Relaxed crystal structures

Li2RhGa (F-43m), relaxed in r2SCAN:
{"group": "F-43m", "cell": {"a": 5.947}, "sites": [["Rh", "4a", 0, 0, 0], ["Ga", "4c", 0.25, 0.25, 0.25], ["Li", "4b", 0.5, 0.5, 0.5], ["Li", "4d", 0.75, 0.75, 0.75]]}

NaRhSn2 (Cmcm), relaxed in r2SCAN:
{"group": "Cmcm", "cell": {"a": 4.297, "b": 10.659, "c": 7.516}, "sites": [["Na", "4c", 0, 0.0642, 0.25], ["Rh", "4c", 0, 0.7882, 0.25], ["Sn", "8f", 0, 0.3547, 0.047]]}

Zr2ReRh (Fm-3m), relaxed in r2SCAN:
{"group": "Fm-3m", "cell": {"a": 6.565}, "sites": [["Rh", "4a", 0, 0, 0], ["Re", "4b", 0.5, 0.5, 0.5], ["Zr", "8c", 0.25, 0.25, 0.25]]}
